Relaxed structures: Fm-3m HfC(100) on Fm-3m Cu(100)

5 cells of HfC(100) on 9 of Cu(100), with [031] along [011]; the film is strained by +3.4% and +3.4% in the plane and −1.1% along its normal. The learned potential PET-MAD placed the film on the substrate, for up to three pairs of terminations. DFT then relaxed up to 6 Å on each side of the interface, with the rest of the substrate held and the rest of the film rigid, and the same atoms of each slab alone.

The interface (25 C, 63 Cu and 25 Hf atoms), relaxed in r2SCAN+rVV10:
113
Lattice="7.5718 0 0 0 7.5718 0 0 0 35.84" pbc="T T F"
Cu 0 2.523 6.939
Cu 2.524 2.523 6.939
Cu 5.048 2.523 6.939
Cu 0 5.047 6.939
Cu 2.524 5.047 6.939
Cu 5.048 5.047 6.939
Cu 0 7.57 6.939
Cu 2.524 7.57 6.939
Cu 5.048 7.57 6.939
Cu 1.261 1.261 8.657
Cu 3.785 1.261 8.657
Cu 6.309 1.261 8.657
Cu 1.261 3.784 8.657
Cu 3.785 3.784 8.657
Cu 6.309 3.784 8.657
Cu 1.261 6.308 8.657
Cu 3.785 6.308 8.657
Cu 6.309 6.308 8.657
Cu 0.001 0.001 10.435
Cu 2.525 0.001 10.435
Cu 5.048 0.001 10.435
Cu 0.001 2.525 10.435
Cu 2.525 2.525 10.435
Cu 5.048 2.525 10.435
Cu 0.001 5.049 10.435
Cu 2.525 5.049 10.435
Cu 5.048 5.049 10.435
Cu 1.262 1.262 12.189
Cu 3.786 1.262 12.189
Cu 6.31 1.262 12.189
Cu 1.262 3.786 12.189
Cu 3.786 3.786 12.189
Cu 6.31 3.786 12.189
Cu 1.262 6.31 12.189
Cu 3.786 6.31 12.189
Cu 6.31 6.31 12.189
Cu 2.519 0.02 13.961
Cu 0.001 2.498 13.957
Cu 2.499 2.516 13.955
Cu 5.031 2.523 13.964
Cu -0.001 5.034 13.968
Cu 5.052 5.049 13.99
Cu 2.526 5.063 13.962
Cu 0.021 7.57 13.963
Cu 5.059 7.569 13.965
Cu 3.694 1.27 15.678
Cu 6.375 1.251 15.662
Cu 1.256 3.701 15.662
Cu 3.732 3.838 15.736
Cu 1.275 6.382 15.678
Cu 6.256 3.727 15.755
Cu 6.369 6.247 15.772
Cu 3.847 6.365 15.755
Cu 1.244 1.252 16.103
Cu 5.252 0.051 17.328
Cu 4.822 2.495 17.322
Cu 0.051 4.804 17.338
Cu 2.495 5.235 17.312
Cu 5.042 5.036 17.826
Cu 2.946 0.36 17.876
Cu 7.096 2.065 17.888
Cu 2.073 2.95 17.886
Cu 0.37 7.098 17.879
C 3.468 0.426 19.844
C 6.555 1.992 19.846
C 2.011 3.45 19.849
C 5.014 4.997 19.841
C 0.444 6.537 19.842
Hf 4.234 2.724 19.897
Hf 7.273 4.215 19.9
Hf 2.743 5.77 19.896
Hf 5.79 7.255 19.899
Hf 1.229 1.209 19.956
Hf 3.502 0.448 22.131
C 1.226 1.206 22.126
Hf 6.521 1.964 22.131
C 4.258 2.718 22.093
Hf 1.983 3.483 22.131
C 7.284 4.238 22.095
Hf 5.011 4.992 22.122
C 2.737 5.746 22.093
Hf 0.468 6.502 22.131
C 5.766 7.266 22.095
C 3.498 0.45 24.402
Hf 1.225 1.206 24.403
C 6.527 1.965 24.402
Hf 4.254 2.72 24.403
C 1.983 3.479 24.402
Hf 7.282 4.234 24.403
C 5.012 4.993 24.402
Hf 2.739 5.749 24.403
C 0.469 6.508 24.402
Hf 5.768 7.263 24.403
Hf 3.498 0.449 26.666
C 1.224 1.204 26.708
Hf 6.527 1.964 26.666
C 4.252 2.719 26.708
Hf 1.984 3.478 26.666
C 7.281 4.233 26.708
Hf 5.012 4.992 26.666
C 2.738 5.747 26.708
Hf 0.469 6.507 26.666
C 5.767 7.262 26.708
Hf 1.225 1.205 28.892
Hf 4.253 2.72 28.892
Hf 7.282 4.234 28.892
Hf 2.739 5.749 28.892
Hf 5.768 7.263 28.892
C 3.497 0.447 28.962
C 6.525 1.961 28.962
C 1.982 3.475 28.962
C 5.011 4.99 28.962
C 0.468 6.504 28.962

The strained slab of Fm-3m HfC(100) alone (25 C and 25 Hf atoms), relaxed in r2SCAN+rVV10:
50
Lattice="7.5718 0 0 0 7.5718 0 0 0 22.4" pbc="T T F"
C 3.491 0.437 6.66
Hf 1.22 1.194 6.709
C 6.52 1.951 6.66
Hf 4.249 2.708 6.709
C 1.977 3.465 6.66
Hf 7.277 4.223 6.709
C 5.006 4.98 6.66
Hf 2.734 5.737 6.709
C 0.463 6.494 6.66
Hf 5.763 7.251 6.709
Hf 3.491 0.437 8.919
C 1.22 1.194 8.902
Hf 6.52 1.951 8.919
C 4.248 2.708 8.902
Hf 1.977 3.466 8.919
C 7.277 4.223 8.902
Hf 5.006 4.98 8.919
C 2.734 5.737 8.902
Hf 0.463 6.494 8.919
C 5.763 7.251 8.902
C 3.492 0.438 11.2
Hf 1.219 1.193 11.2
C 6.521 1.952 11.2
Hf 4.248 2.708 11.2
C 1.978 3.467 11.2
Hf 7.277 4.222 11.2
C 5.007 4.981 11.2
Hf 2.734 5.736 11.2
C 0.464 6.495 11.2
Hf 5.763 7.251 11.2
Hf 3.493 0.437 13.463
C 1.218 1.192 13.505
Hf 6.521 1.951 13.463
C 4.247 2.706 13.505
Hf 1.978 3.466 13.463
C 7.275 4.221 13.505
Hf 5.007 4.98 13.463
C 2.732 5.735 13.505
Hf 0.464 6.494 13.463
C 5.761 7.249 13.505
Hf 1.219 1.193 15.689
Hf 4.248 2.708 15.689
Hf 7.277 4.222 15.689
Hf 2.734 5.736 15.689
Hf 5.762 7.251 15.689
C 3.491 0.434 15.759
C 6.52 1.949 15.759
C 1.977 3.463 15.759
C 5.005 4.977 15.759
C 0.462 6.492 15.759
